Relaxed point defects in SiSnCu4Te6 (P1)

Each is one defect in a periodic cell, named by the atoms that it adds and removes. Nearby atoms may have rearranged, and its site needn't be the most stable one. Unless it was free, the lattice is the bulk crystal's, which may come from another functional.

Cu in place of one Si atom (Cu17Si3Sn4Te24, charge -2, atomic moments summing to 0.8 μB), relaxed in r2SCAN+rVV10:
48
Lattice="2.4701 -8.4343 6.9447 8.5437 2.104 -6.9535 9.7757 4.2648 6.9202" pbc="T T T"
Sn 8.78 0.511 -3.47
Te 10.184 -1.733 -2.619
Te 6.165 0.469 -2.582
Te 10.162 2.753 -2.645
Cu 10.043 -1.613 -0.059
Cu 9.991 2.636 -0.088
Cu 13.764 4.743 -0.129
Si 10.034 -5.757 0.007
Si 13.657 0.519 -0.021
Cu 6.361 0.578 -0.01
Te 7.577 -1.585 0.604
Te 14.936 2.617 0.719
Te 11.316 -3.687 0.752
Te 3.96 0.485 0.77
Te 11.221 0.531 0.769
Te 7.626 2.637 0.789
Cu 7.712 -5.862 3.329
Cu 3.946 -3.76 3.316
Cu 11.275 -3.775 3.322
Cu 3.934 0.502 3.297
Cu 11.322 0.544 3.322
Cu 7.609 2.58 3.322
Cu 14.949 2.629 3.281
Sn 7.707 -1.665 3.361
Sn 15.054 -1.595 3.464
Te 5.351 -5.638 4.282
Te 16.303 -3.921 4.28
Te 4.993 -1.598 4.305
Te 12.314 -1.597 4.304
Te 8.959 0.642 4.26
Te 16.309 0.723 4.26
Te 12.645 2.476 4.3
Te 8.974 -3.907 4.352
Cu 5.191 -5.92 6.837
Cu 8.797 0.472 6.796
Cu 16.195 0.507 6.814
Cu 8.967 -3.7 6.904
Si 12.477 -1.503 6.936
Cu 12.514 2.692 6.855
Te 10.048 2.621 7.534
Te 6.463 -3.764 7.556
Te 13.785 -3.697 7.559
Te 17.385 -1.576 7.697
Te 13.758 0.583 7.657
Te 10.062 -1.54 7.752
Cu 10.136 -1.542 10.31
Sn 13.818 -3.661 10.431
Te 11.087 -3.7 11.263

Cu in place of one Sn atom (Cu17Si4Sn3Te24, charge -3), relaxed in r2SCAN+rVV10:
48
Lattice="2.4701 -8.4343 6.9447 8.5437 2.104 -6.9535 9.7757 4.2648 6.9202" pbc="T T T"
Sn 8.934 0.53 -3.441
Te 10.217 2.833 -2.691
Te 10.216 -1.774 -2.624
Te 6.202 0.5 -2.64
Cu 10.022 2.552 -0.155
Cu 10.01 -1.592 -0.083
Si 13.655 0.554 -0.15
Cu 13.761 4.747 -0.126
Si 10.023 -5.776 0.007
Si 6.399 0.472 0.003
Te 7.598 2.631 0.717
Te 14.942 2.61 0.712
Te 11.286 -3.693 0.763
Te 7.602 -1.613 0.837
Te 3.961 0.498 0.815
Te 11.271 0.499 0.783
Cu 11.264 0.607 3.347
Cu 7.683 2.529 3.3
Cu 14.964 2.595 3.279
Cu 7.749 -5.759 3.381
Cu 11.162 -3.769 3.365
Cu 4 -3.719 3.379
Cu 7.642 -1.52 3.428
Cu 4.048 0.463 3.387
Sn 14.982 -1.605 3.502
Te 8.792 -3.633 4.21
Te 8.891 0.529 4.216
Te 5.374 -5.653 4.28
Te 16.366 -3.882 4.274
Te 5.224 -1.627 4.252
Te 12.223 -1.564 4.299
Te 16.309 0.695 4.284
Te 12.664 2.479 4.309
Cu 8.868 -3.714 6.738
Cu 8.816 0.423 6.747
Cu 5.167 -5.89 6.828
Cu 16.188 0.544 6.839
Si 12.439 -1.516 6.919
Cu 12.523 2.661 6.855
Te 6.415 -3.718 7.575
Te 13.747 -3.709 7.563
Te 10.039 2.586 7.558
Te 10.033 -1.623 7.747
Te 17.391 -1.568 7.734
Te 13.747 0.541 7.699
Cu 10.13 -1.554 10.296
Sn 13.812 -3.67 10.457
Te 11.073 -3.704 11.273

Cu in place of one Sn atom (Cu17Si4Sn3Te24, charge -2, atomic moments summing to 0.8 μB), relaxed in r2SCAN+rVV10:
48
Lattice="2.4701 -8.4343 6.9447 8.5437 2.104 -6.9535 9.7757 4.2648 6.9202" pbc="T T T"
Sn 8.93 0.52 -3.448
Te 10.213 2.826 -2.694
Te 10.217 -1.783 -2.628
Te 6.204 0.493 -2.622
Cu 10.026 2.55 -0.157
Cu 10.02 -1.601 -0.086
Si 13.661 0.552 -0.139
Cu 13.758 4.751 -0.119
Si 6.396 0.478 0.019
Te 7.603 2.635 0.719
Te 14.945 2.616 0.718
Te 11.291 -3.698 0.762
Te 7.621 -1.611 0.84
Te 3.953 0.501 0.814
Te 11.267 0.496 0.778
Cu 11.239 0.593 3.347
Cu 7.679 2.536 3.304
Cu 14.948 2.599 3.287
Cu 7.757 -5.772 3.389
Cu 11.171 -3.766 3.362
Cu 3.997 -3.715 3.38
Cu 7.648 -1.546 3.427
Cu 4.04 0.464 3.386
Sn 14.99 -1.599 3.51
Te 8.809 -3.639 4.207
Te 8.875 0.524 4.205
Te 5.375 -5.647 4.277
Te 16.363 -3.882 4.279
Te 5.223 -1.62 4.26
Te 12.232 -1.568 4.301
Te 16.308 0.712 4.294
Te 12.644 2.47 4.297
Cu 8.871 -3.716 6.743
Cu 8.81 0.435 6.745
Cu 5.17 -5.882 6.823
Cu 16.191 0.545 6.846
Cu 12.533 2.659 6.844
Si 12.444 -1.515 6.921
Si 19.795 -1.513 6.921
Te 10.048 2.587 7.539
Te 6.421 -3.717 7.587
Te 13.747 -3.716 7.562
Te 10.022 -1.612 7.729
Te 17.385 -1.559 7.745
Te 13.75 0.547 7.703
Cu 10.116 -1.552 10.286
Sn 13.816 -3.664 10.448
Te 11.079 -3.698 11.255

Si in place of one Cu atom (Cu15Si5Sn4Te24, charge +3), relaxed in r2SCAN+rVV10:
48
Lattice="2.4701 -8.4343 6.9447 8.5437 2.104 -6.9535 9.7757 4.2648 6.9202" pbc="T T T"
Sn 8.82 0.47 -3.479
Te 10.226 2.789 -2.669
Te 10.206 -1.75 -2.602
Te 6.131 0.48 -2.635
Cu 10.06 -1.54 -0.063
Cu 9.983 2.645 -0.115
Cu 13.742 4.77 -0.052
Si 6.322 0.568 -0.026
Si 13.68 0.588 -0.036
Te 7.588 -1.64 0.577
Te 11.293 -3.684 0.684
Te 11.249 0.579 0.716
Te 7.596 2.625 0.75
Te 14.957 2.652 0.715
Te 3.927 0.474 0.806
Cu 11.347 0.553 3.25
Cu 3.944 -3.826 3.304
Si 11.268 -3.76 3.287
Cu 4.076 0.505 3.345
Cu 7.596 2.596 3.322
Cu 14.951 2.568 3.273
Cu 7.693 -5.786 3.376
Sn 15.136 -1.644 3.393
Sn 7.661 -1.407 3.396
Te 12.337 -1.567 4.241
Te 5.315 -5.686 4.314
Te 8.933 -3.801 4.329
Te 4.976 -1.676 4.3
Te 16.288 0.685 4.275
Te 9.054 0.768 4.277
Te 12.675 2.407 4.315
Te 16.339 -3.897 4.368
Cu 8.814 0.472 6.793
Cu 16.116 0.468 6.799
Cu 12.536 2.644 6.836
Cu 5.2 -5.89 6.856
Cu 8.94 -3.67 6.901
Si 19.727 -1.599 6.921
Si 12.426 -1.56 7.046
Te 6.433 -3.717 7.5
Te 13.752 -3.712 7.603
Te 10.081 2.6 7.556
Te 13.712 0.527 7.663
Te 10.022 -1.553 7.79
Te 17.343 -1.548 7.763
Cu 10.102 -1.513 10.344
Sn 13.823 -3.741 10.46
Te 11.092 -3.665 11.268

Sn in place of one Te atom (Cu16Si4Sn5Te23, charge -2), loosely relaxed in r2SCAN+rVV10:
48
Lattice="2.4701 -8.4343 6.9447 8.5437 2.104 -6.9535 9.7757 4.2648 6.9202" pbc="T T T"
Sn 8.899 0.495 -3.452
Te 10.194 2.795 -2.701
Te 10.198 -1.784 -2.609
Te 6.178 0.477 -2.6
Cu 10.008 2.553 -0.162
Cu 10.097 -1.575 -0.061
Cu 13.73 4.756 -0.085
Si 9.977 -5.76 0.017
Si 13.732 0.47 0.033
Si 6.337 0.565 0.017
Te 11.324 -3.7 0.72
Te 7.626 -1.626 0.666
Te 7.621 2.641 0.742
Te 14.916 2.652 0.747
Te 3.924 0.484 0.808
Te 11.269 0.551 0.782
Sn 15.034 -1.544 3.179
Cu 11.336 -3.719 3.279
Cu 11.351 0.534 3.333
Cu 7.579 2.588 3.319
Cu 14.96 2.559 3.313
Cu 7.678 -5.802 3.402
Cu 3.98 -3.729 3.376
Cu 4.029 0.598 3.357
Sn 7.673 -1.582 3.537
Te 5.319 -5.661 4.316
Te 9.044 -3.865 4.28
Te 16.279 -3.763 4.322
Te 12.382 -1.579 4.321
Te 4.964 -1.541 4.336
Te 8.989 0.706 4.271
Te 16.302 0.66 4.314
Te 12.637 2.485 4.307
Cu 5.148 -5.914 6.823
Cu 8.932 -3.673 6.81
Cu 8.784 0.468 6.816
Cu 16.155 0.478 6.846
Cu 12.521 2.637 6.849
Si 12.446 -1.503 6.919
Sn 6.486 -3.845 7.348
Te 13.708 -3.714 7.49
Te 10.044 2.63 7.563
Te 10.032 -1.593 7.743
Te 13.741 0.546 7.718
Te 17.346 -1.584 7.776
Cu 10.108 -1.555 10.299
Sn 13.822 -3.673 10.362
Te 11.107 -3.691 11.262

Sn in place of one Cu atom (Cu15Si4Sn5Te24, charge +3), loosely relaxed in r2SCAN+rVV10:
48
Lattice="2.4701 -8.4343 6.9447 8.5437 2.104 -6.9535 9.7757 4.2648 6.9202" pbc="T T T"
Sn 8.874 0.381 -3.524
Te 6.175 0.509 -2.665
Te 10.237 -1.807 -2.601
Te 9.929 2.794 -2.559
Cu 10.09 -1.596 -0.084
Si 6.433 0.567 -0.064
Cu 10.041 2.561 -0.024
Cu 13.739 4.742 -0.017
Si 13.671 0.584 0.094
Te 7.621 -1.658 0.567
Te 3.881 0.534 0.577
Te 7.605 2.672 0.73
Te 14.974 2.65 0.744
Te 11.263 -3.709 0.765
Te 11.25 0.494 0.812
Cu 7.68 -5.801 3.311
Cu 3.942 -3.863 3.269
Cu 11.18 -3.725 3.307
Cu 11.367 0.53 3.349
Cu 7.665 2.599 3.268
Cu 14.964 2.585 3.3
Sn 7.822 -1.508 3.391
Sn 3.959 0.554 3.369
Sn 14.925 -1.459 3.479
Te 5.343 -5.705 4.277
Te 8.883 -3.854 4.343
Te 12.251 -1.622 4.342
Te 16.367 0.728 4.253
Te 9.03 0.761 4.281
Te 12.676 2.443 4.309
Te 16.437 -3.676 4.392
Te 5.12 -1.82 4.377
Cu 5.09 -5.786 6.803
Cu 8.817 0.461 6.794
Cu 16.144 0.457 6.763
Cu 12.518 2.596 6.834
Cu 8.86 -3.663 6.871
Si 12.438 -1.535 6.95
Si 19.782 -1.518 6.902
Te 10.06 2.614 7.524
Te 6.411 -3.725 7.605
Te 13.74 -3.707 7.578
Te 10.034 -1.576 7.74
Te 17.375 -1.561 7.712
Te 13.757 0.521 7.656
Cu 10.16 -1.541 10.266
Sn 13.822 -3.729 10.429
Te 11.109 -3.673 11.239

Sn in place of one Cu atom (Cu15Si4Sn5Te24, charge +1), relaxed in r2SCAN+rVV10:
48
Lattice="2.4701 -8.4343 6.9447 8.5437 2.104 -6.9535 9.7757 4.2648 6.9202" pbc="T T T"
Sn 8.845 0.499 -3.538
Te 10.166 -1.744 -2.638
Te 6.161 0.459 -2.642
Te 10.188 2.755 -2.64
Cu 10.01 -1.56 -0.106
Cu 10.009 2.55 -0.074
Cu 13.702 4.712 -0.073
Te 11.225 -3.885 0.033
Si 6.32 0.519 -0.031
Si 13.678 0.566 0.053
Te 7.589 -1.674 0.647
Te 7.581 2.586 0.702
Te 3.923 0.46 0.823
Te 11.245 0.475 0.817
Te 14.94 2.638 0.784
Sn 11.495 -3.373 2.894
Cu 7.535 2.444 3.224
Cu 7.796 -5.813 3.279
Cu 11.308 0.632 3.339
Cu 14.927 2.569 3.331
Cu 3.99 0.528 3.359
Cu 3.988 -3.704 3.492
Sn 7.663 -1.578 3.491
Sn 15.064 -1.557 3.568
Te 5.452 -5.611 4.233
Te 16.297 -3.888 4.34
Te 8.976 0.67 4.286
Te 16.328 0.735 4.324
Te 12.618 2.534 4.324
Te 9.003 -3.873 4.35
Te 4.983 -1.574 4.411
Te 12.462 -1.247 4.703
Cu 5.274 -5.941 6.747
Si 19.679 -1.712 6.656
Cu 8.774 0.432 6.816
Cu 16.11 0.446 6.838
Cu 8.867 -3.692 6.93
Cu 12.525 2.635 6.853
Si 12.518 -1.414 7.236
Te 10.042 2.572 7.494
Te 6.375 -3.754 7.637
Te 13.726 -3.711 7.612
Te 17.369 -1.619 7.685
Te 10.034 -1.569 7.788
Te 13.792 0.671 7.89
Cu 10.11 -1.56 10.315
Sn 13.815 -3.612 10.453
Te 11.011 -3.819 11.023

Sn in place of one Si atom (Cu16Si3Sn5Te24, charge -2), relaxed in r2SCAN+rVV10:
48
Lattice="2.4701 -8.4343 6.9447 8.5437 2.104 -6.9535 9.7757 4.2648 6.9202" pbc="T T T"
Cu 12.472 2.81 -3.588
Sn 8.879 0.464 -3.477
Te 6.133 0.528 -2.797
Te 10.267 -1.767 -2.628
Te 10.14 2.74 -2.606
Cu 13.694 4.67 -0.154
Cu 10.096 -1.615 -0.102
Si 13.658 0.493 -0.133
Cu 9.999 2.477 -0.081
Sn 6.294 0.516 0.044
Te 14.893 2.559 0.719
Te 11.238 -3.752 0.764
Te 7.709 -1.83 0.761
Te 11.28 0.451 0.808
Te 3.67 0.375 0.882
Te 7.668 2.768 0.874
Sn 15.1 -1.247 3.17
Cu 7.729 -5.684 3.339
Cu 11.428 -3.723 3.312
Cu 4.021 -3.633 3.345
Cu 14.933 2.567 3.298
Cu 11.354 0.477 3.355
Cu 7.548 2.608 3.416
Sn 7.745 -1.576 3.58
Te 4.963 -1.423 4.233
Te 9.139 -3.833 4.293
Te 16.195 -3.641 4.252
Te 12.461 -1.588 4.339
Te 9.005 0.734 4.277
Te 12.601 2.478 4.279
Te 5.446 -5.43 4.42
Te 16.439 0.869 4.429
Cu 5.017 -6.083 6.828
Cu 8.921 -3.659 6.818
Cu 8.752 0.393 6.793
Cu 12.448 2.508 6.813
Si 12.453 -1.61 6.905
Si 19.747 -1.567 6.921
Cu 16.133 0.378 6.886
Te 6.373 -3.845 7.098
Te 13.702 -3.785 7.495
Te 9.991 2.55 7.553
Te 17.348 -1.684 7.741
Te 13.723 0.471 7.702
Te 10.05 -1.587 7.795
Cu 10.182 -1.564 10.348
Sn 13.933 -3.525 10.392
Te 11.166 -3.71 11.301

Sn in place of one Si atom (Cu16Si3Sn5Te24, charge -3, atomic moments summing to 0.7 μB), relaxed in r2SCAN+rVV10:
48
Lattice="2.4701 -8.4343 6.9447 8.5437 2.104 -6.9535 9.7757 4.2648 6.9202" pbc="T T T"
Cu 12.422 2.804 -3.594
Sn 8.777 0.442 -3.503
Te 6.02 0.469 -2.996
Te 10.235 -1.743 -2.614
Te 10.101 2.682 -2.579
Si 13.619 0.468 -0.163
Cu 10.084 -1.642 -0.079
Sn 6.473 0.591 -0.054
Cu 13.738 4.668 -0.143
Si 10.014 -5.778 0.022
Cu 9.988 2.532 -0.031
Te 14.881 2.519 0.675
Te 11.313 -3.722 0.784
Te 7.708 -1.892 0.829
Te 11.245 0.458 0.801
Te 3.803 0.365 0.86
Sn 15.102 -1.259 3.162
Cu 14.858 2.474 3.221
Cu 7.718 -5.663 3.308
Cu 11.462 -3.738 3.327
Cu 3.986 -3.645 3.341
Cu 11.318 0.458 3.347
Cu 7.52 2.612 3.521
Sn 7.724 -1.641 3.597
Te 4.93 -1.432 4.216
Te 9.17 -3.873 4.324
Te 16.15 -3.659 4.27
Te 12.462 -1.587 4.34
Te 8.972 0.691 4.277
Te 12.566 2.455 4.281
Te 5.44 -5.421 4.417
Te 16.415 0.869 4.412
Cu 5.083 -6.116 6.834
Cu 8.939 -3.604 6.844
Cu 8.758 0.419 6.797
Cu 12.484 2.535 6.825
Si 12.458 -1.597 6.911
Cu 16.115 0.363 6.865
Te 6.387 -3.838 7.074
Te 13.749 -3.753 7.494
Te 10.019 2.581 7.533
Te 17.378 -1.663 7.703
Te 13.722 0.477 7.701
Te 10.063 -1.532 7.814
Te 10.188 -5.512 7.969
Sn 13.927 -3.532 10.395
Cu 10.182 -1.56 10.37
Te 11.163 -3.708 11.33

One interstitial Cu atom (Cu33Si8Sn8Te48, charge +1), relaxed in r2SCAN+rVV10:
97
Lattice="-7.3056 -12.699 0.0246 -7.3609 12.6798 -0.0035 2.4208 4.1887 -13.886" pbc="T T T"
Si -5.893 4.729 -13.871
Si 1.447 4.755 -13.873
Si -2.236 11.079 -13.88
Te -4.665 2.518 -13.233
Te -8.336 8.846 -13.233
Te -1.007 8.876 -13.24
Te -4.667 15.236 -13.229
Te -4.599 -5.867 -13.081
Te -4.626 -1.694 -13.051
Te -8.288 0.464 -13.083
Te -0.959 4.665 -13.07
Te -4.628 6.807 -13.1
Te -4.637 10.973 -13.051
Te -0.979 0.429 -13.015
Te -8.286 4.651 -13.047
Cu -4.619 -5.933 -10.517
Cu -4.539 -1.641 -10.512
Cu -8.3 0.406 -10.521
Cu -8.22 4.715 -10.51
Cu -0.907 4.726 -10.53
Cu -4.646 6.751 -10.536
Cu -4.57 11.053 -10.515
Sn -8.202 -3.724 -10.367
Cu -0.942 0.448 -10.415
Sn -4.547 2.617 -10.381
Sn -8.227 8.97 -10.377
Sn -11.868 2.611 -10.344
Te -6.885 -1.455 -9.585
Te -7.257 2.563 -9.553
Te -10.564 4.886 -9.577
Te -3.243 4.886 -9.588
Te -6.948 -6.021 -9.537
Te -3.57 -3.783 -9.531
Te -10.619 0.311 -9.524
Te -3.297 0.321 -9.533
Te 0.095 2.602 -9.529
Te -6.968 6.677 -9.542
Te -3.599 8.901 -9.55
Te -6.908 11.224 -9.549
Cu -7.09 -1.721 -7.066
Cu -10.772 4.608 -7.059
Cu -3.439 4.611 -7.069
Cu -7.045 -5.882 -7.002
Cu -10.714 0.48 -6.995
Cu -3.386 0.486 -7
Cu -7.062 6.827 -7.008
Cu -7.125 10.962 -7.016
Si -3.432 -3.705 -6.919
Si -7.113 2.645 -6.943
Si 0.23 2.657 -6.917
Si -3.448 8.988 -6.939
Te -5.871 0.447 -6.304
Te -9.542 6.771 -6.31
Te -2.216 6.779 -6.318
Te -5.885 13.131 -6.309
Te -9.489 -1.625 -6.161
Te -5.843 4.721 -6.172
Te -5.809 -7.961 -6.137
Te -5.846 -3.781 -6.148
Te -2.174 -1.618 -6.139
Te -9.508 2.568 -6.114
Te -2.174 2.575 -6.119
Te -5.849 8.911 -6.12
Cu -5.836 -8.035 -3.575
Cu -5.841 -3.8 -3.622
Cu -9.516 -1.695 -3.609
Cu -2.226 -1.713 -3.574
Cu -9.454 2.602 -3.572
Cu -2.092 2.613 -3.583
Cu -5.865 4.655 -3.614
Cu -5.698 8.978 -3.589
Sn -5.799 0.626 -3.467
Sn -9.466 6.806 -3.466
Sn -9.43 -5.847 -3.448
Sn -13.097 0.523 -3.442
Te -4.641 -1.776 -2.68
Te -8.087 9.066 -2.674
Te -8.157 -8.12 -2.58
Te -4.799 -5.878 -2.596
Te -8.149 -3.577 -2.628
Te -11.822 -1.745 -2.572
Te -8.482 0.45 -2.599
Te -1.135 0.461 -2.6
Te -11.795 2.782 -2.623
Te -4.426 2.828 -2.632
Te -8.18 4.546 -2.595
Te -4.819 6.8 -2.606
Cu -2.562 -2.448 -1.223
Cu -8.309 -3.839 -0.102
Cu -4.608 -1.608 -0.084
Cu -11.98 2.495 -0.104
Cu -4.649 2.519 -0.121
Cu -8.279 4.708 -0.062
Cu -8.277 8.835 -0.059
Cu -8.256 -7.967 -0.048
Si -4.656 -5.844 0.012
Cu -11.919 -1.62 -0.042
